Relaxed structures: Fm-3m PbF2(110) on R-3m LiRhO2(10-14)

3 cells of PbF2(110) on 4 of LiRhO2(10-14), with [001] along [20-2-1]; the film is strained by −1.1% and −2.9% in the plane and +2.3% along its normal. The learned potential PET-MAD placed the film on the substrate, for up to three pairs of terminations. DFT then relaxed up to 6 Å on each side of the interface, with the rest of the substrate held and the rest of the film rigid, and the same atoms of each slab alone.

The interface (54 F, 36 Li, 72 O, 27 Pb and 36 Rh atoms), relaxed in r2SCAN+rVV10:
225
Lattice="0 5.8283 0 -12.1373 0 0 0 0 50.4" pbc="T T F"
Rh -9.107 1.934 7.118
Rh -6.073 1.934 7.118
Rh -3.039 1.934 7.118
Rh -0.005 1.934 7.118
O -10.624 0.586 7.163
O -7.59 0.586 7.163
O -4.555 0.586 7.163
O -1.521 0.586 7.163
O -10.624 3.357 7.179
O -7.59 3.357 7.179
O -4.556 3.357 7.179
O -1.521 3.357 7.179
Li -9.107 4.983 7.163
Li -6.072 4.983 7.163
Li -3.038 4.983 7.163
Li -0.004 4.983 7.163
O -9.103 2.118 9.095
O -6.069 2.118 9.095
O -3.035 2.118 9.095
O 0 2.118 9.095
Li -10.632 0.556 9.161
Li -7.598 0.556 9.161
Li -4.563 0.556 9.161
Li -1.529 0.556 9.161
Rh -10.621 3.495 9.219
Rh -7.587 3.495 9.219
Rh -4.552 3.495 9.219
Rh -1.518 3.495 9.219
O -9.103 4.878 9.282
O -6.069 4.878 9.282
O -3.034 4.878 9.282
O 0 4.878 9.282
O -10.619 3.695 11.306
O -7.584 3.695 11.306
O -4.55 3.695 11.306
O -1.516 3.695 11.306
Rh -9.103 5.09 11.32
Rh -6.068 5.09 11.32
Rh -3.034 5.09 11.32
Rh 0 5.09 11.32
O -10.619 0.66 11.354
O -7.584 0.66 11.354
O -4.55 0.66 11.354
O -1.516 0.66 11.354
Li -9.116 2.197 11.386
Li -6.082 2.197 11.386
Li -3.048 2.197 11.386
Li -0.013 2.197 11.386
Rh -10.62 0.844 13.411
Rh -7.586 0.844 13.411
Rh -4.551 0.844 13.411
Rh -1.517 0.844 13.411
Li -10.62 3.758 13.411
Li -7.586 3.758 13.411
Li -4.551 3.758 13.411
Li -1.517 3.758 13.411
O -9.103 5.278 13.363
O -6.069 5.278 13.363
O -3.034 5.278 13.363
O 0 5.278 13.363
O -9.103 2.237 13.458
O -6.069 2.237 13.458
O -3.034 2.237 13.458
O 0 2.237 13.458
O -10.62 1.03 15.463
O -7.586 1.03 15.463
O -4.551 1.03 15.463
O -1.517 1.03 15.463
Rh -9.103 2.424 15.511
Rh -6.069 2.424 15.511
Rh -3.034 2.424 15.511
Rh 0 2.424 15.511
Li -9.103 5.338 15.511
Li -6.069 5.338 15.511
Li -3.034 5.338 15.511
Li 0 5.338 15.511
O -10.62 3.817 15.558
O -7.586 3.817 15.558
O -4.551 3.817 15.558
O -1.517 3.817 15.558
Li -10.62 1.089 17.61
Li -7.586 1.089 17.61
Li -4.551 1.089 17.61
Li -1.517 1.089 17.61
O -9.103 2.61 17.563
O -6.069 2.61 17.563
O -3.034 2.61 17.563
O 0 2.61 17.563
Rh -10.62 4.003 17.61
Rh -7.586 4.003 17.61
Rh -4.551 4.003 17.61
Rh -1.517 4.003 17.61
O -9.103 5.397 17.658
O -6.069 5.397 17.658
O -3.034 5.397 17.658
O 0 5.397 17.658
Li -9.094 2.632 19.625
O -10.625 1.152 19.715
O -7.575 1.151 19.73
Li -6.024 2.643 19.683
Li -3.043 2.63 19.669
Li -0.045 2.649 19.683
O -10.62 4.193 19.66
O -7.582 4.19 19.662
O -4.548 4.181 19.664
O -1.522 4.185 19.662
Rh -9.1 5.587 19.692
Rh -6.059 5.58 19.713
Rh -3.036 5.577 19.729
Rh -0.008 5.584 19.701
O -4.546 1.151 19.796
O -1.526 1.151 19.77
O -12.136 5.786 21.729
O -9.1 5.794 21.712
Rh -10.623 1.339 21.782
Rh -7.576 1.338 21.803
Li -10.665 4.189 21.793
Li -7.54 4.207 21.822
O -6.071 5.773 21.755
O -3.032 5.756 21.776
Rh -4.543 1.321 21.888
Rh -1.529 1.328 21.858
O -9.096 2.704 21.91
O -0.019 2.73 21.944
Li -1.571 4.234 21.943
O -6.042 2.724 21.991
Li -4.504 4.253 21.986
O -3.042 2.709 22.054
Li -11.982 5.641 23.661
Li -9.158 5.665 23.657
Li -6.252 5.684 23.744
O -10.601 1.399 23.807
O -7.604 1.424 23.825
O -1.504 1.449 23.885
O -4.564 1.466 23.927
Rh -9.119 2.833 23.91
O -10.614 4.216 23.856
O -7.621 4.239 23.886
Rh -12.093 2.797 23.97
Rh -6.117 2.829 24.008
O -1.457 4.216 24.029
Li -2.938 0.025 24.147
Rh -3.019 2.866 24.062
O -4.582 4.228 24.073
F -11.929 2.619 26.038
F -6.374 2.81 26.103
F -2.872 0.161 26.189
F -2.949 3.176 26.186
Pb -8.831 4.074 26.304
Pb -4.88 4.721 26.413
Pb -0.791 4.729 26.366
F -7.415 5.623 26.813
F -10.439 5.455 27.053
Pb -2.786 1.76 28.369
F -4.72 3.282 28.445
F -0.96 3.413 28.396
Pb -10.893 1.628 28.507
F -8.656 3.41 28.46
F -0.746 0.369 28.633
Pb -6.785 1.64 28.565
F -4.753 0.302 28.679
F -8.853 0.689 29.13
F -10.872 3.052 30.547
F -6.748 0.209 30.642
F -2.76 0.219 30.639
F -10.968 0.276 30.574
F -6.82 3.035 30.593
F -2.768 2.996 30.563
Pb -8.845 4.621 30.65
Pb -4.752 4.581 30.636
Pb -0.787 4.593 30.613
F -8.839 0.176 32.758
F -4.793 0.176 32.758
F -0.748 0.176 32.758
Pb -10.862 1.667 32.758
Pb -6.816 1.667 32.758
Pb -2.77 1.667 32.758
F -8.838 3.156 32.759
F -4.793 3.156 32.759
F -0.747 3.156 32.759
F -10.861 0.242 34.891
F -6.816 0.242 34.891
F -2.77 0.242 34.891
F -10.862 3.091 34.89
F -6.816 3.091 34.89
F -2.771 3.091 34.89
Pb -8.839 4.581 34.89
Pb -4.793 4.581 34.89
Pb -0.748 4.581 34.89
F -8.839 0.176 37.021
F -4.793 0.176 37.021
F -0.748 0.176 37.021
Pb -10.862 1.667 37.021
Pb -6.816 1.667 37.021
Pb -2.77 1.667 37.021
F -8.838 3.156 37.022
F -4.793 3.156 37.022
F -0.747 3.156 37.022
F -10.858 0.227 39.127
F -6.812 0.227 39.127
F -2.766 0.227 39.127
F -10.86 3.098 39.132
F -6.814 3.098 39.132
F -2.768 3.098 39.132
Pb -8.84 4.578 39.121
Pb -4.794 4.578 39.121
Pb -0.748 4.578 39.121
F -8.843 0.113 41.386
F -4.797 0.113 41.386
F -0.751 0.113 41.386
Pb -10.867 1.664 41.389
Pb -6.822 1.664 41.389
Pb -2.776 1.664 41.389
F -8.841 3.213 41.386
F -4.795 3.213 41.386
F -0.749 3.213 41.386
F -10.863 0.162 43.269
F -6.817 0.162 43.269
F -2.772 0.162 43.269
F -10.865 3.159 43.288
F -6.82 3.159 43.288
F -2.774 3.159 43.288
Pb -8.847 4.579 43.338
Pb -4.801 4.579 43.338
Pb -0.755 4.579 43.338

The strained slab of Fm-3m PbF2(110) alone (54 F and 27 Pb atoms), relaxed in r2SCAN+rVV10:
81
Lattice="0 5.8283 0 -12.1373 0 0 0 0 30.24" pbc="T T F"
Pb -8.86 4.478 6.697
Pb -4.811 4.483 6.699
Pb -0.767 4.482 6.698
F -10.876 0.061 6.766
F -6.835 0.068 6.759
F -2.789 0.07 6.764
F -10.878 3.067 6.77
F -6.833 3.066 6.761
F -2.79 3.07 6.762
F -8.853 0.009 8.632
F -4.81 0.017 8.634
F -0.77 0.015 8.635
Pb -10.879 1.562 8.637
Pb -6.832 1.566 8.637
Pb -2.788 1.571 8.636
F -8.853 3.123 8.635
F -4.81 3.124 8.635
F -0.763 3.119 8.631
F -10.875 0.128 10.897
F -6.832 0.126 10.896
F -2.783 0.129 10.896
F -10.874 3.002 10.892
F -6.829 3.008 10.889
F -2.785 3.001 10.893
Pb -8.855 4.481 10.901
Pb -4.805 4.483 10.9
Pb -0.762 4.479 10.896
F -8.851 0.076 12.993
F -4.805 0.076 12.993
F -0.759 0.076 12.993
Pb -10.873 1.567 12.993
Pb -6.828 1.567 12.993
Pb -2.782 1.567 12.993
F -8.85 3.056 12.994
F -4.804 3.056 12.994
F -0.758 3.056 12.994
F -10.873 0.142 15.125
F -6.827 0.142 15.125
F -2.781 0.142 15.125
F -10.873 2.991 15.124
F -6.828 2.991 15.124
F -2.782 2.991 15.124
Pb -8.851 4.481 15.124
Pb -4.805 4.481 15.124
Pb -0.759 4.481 15.124
F -8.851 0.076 17.256
F -4.805 0.076 17.256
F -0.759 0.076 17.256
Pb -10.873 1.567 17.256
Pb -6.828 1.567 17.256
Pb -2.782 1.567 17.256
F -8.85 3.056 17.257
F -4.804 3.056 17.257
F -0.758 3.056 17.257
F -10.869 0.127 19.361
F -6.824 0.127 19.361
F -2.778 0.127 19.361
F -10.871 2.998 19.366
F -6.825 2.998 19.366
F -2.78 2.998 19.366
Pb -8.851 4.478 19.356
Pb -4.806 4.478 19.356
Pb -0.76 4.478 19.356
F -8.854 0.013 21.62
F -4.808 0.013 21.62
F -0.763 0.013 21.62
Pb -10.879 1.564 21.624
Pb -6.833 1.564 21.624
Pb -2.788 1.564 21.624
F -8.852 3.113 21.621
F -4.807 3.113 21.621
F -0.761 3.113 21.621
F -10.875 0.061 23.504
F -6.829 0.061 23.504
F -2.783 0.061 23.504
F -10.877 3.059 23.523
F -6.831 3.059 23.523
F -2.785 3.059 23.523
Pb -8.858 4.479 23.573
Pb -4.812 4.479 23.573
Pb -0.767 4.479 23.573
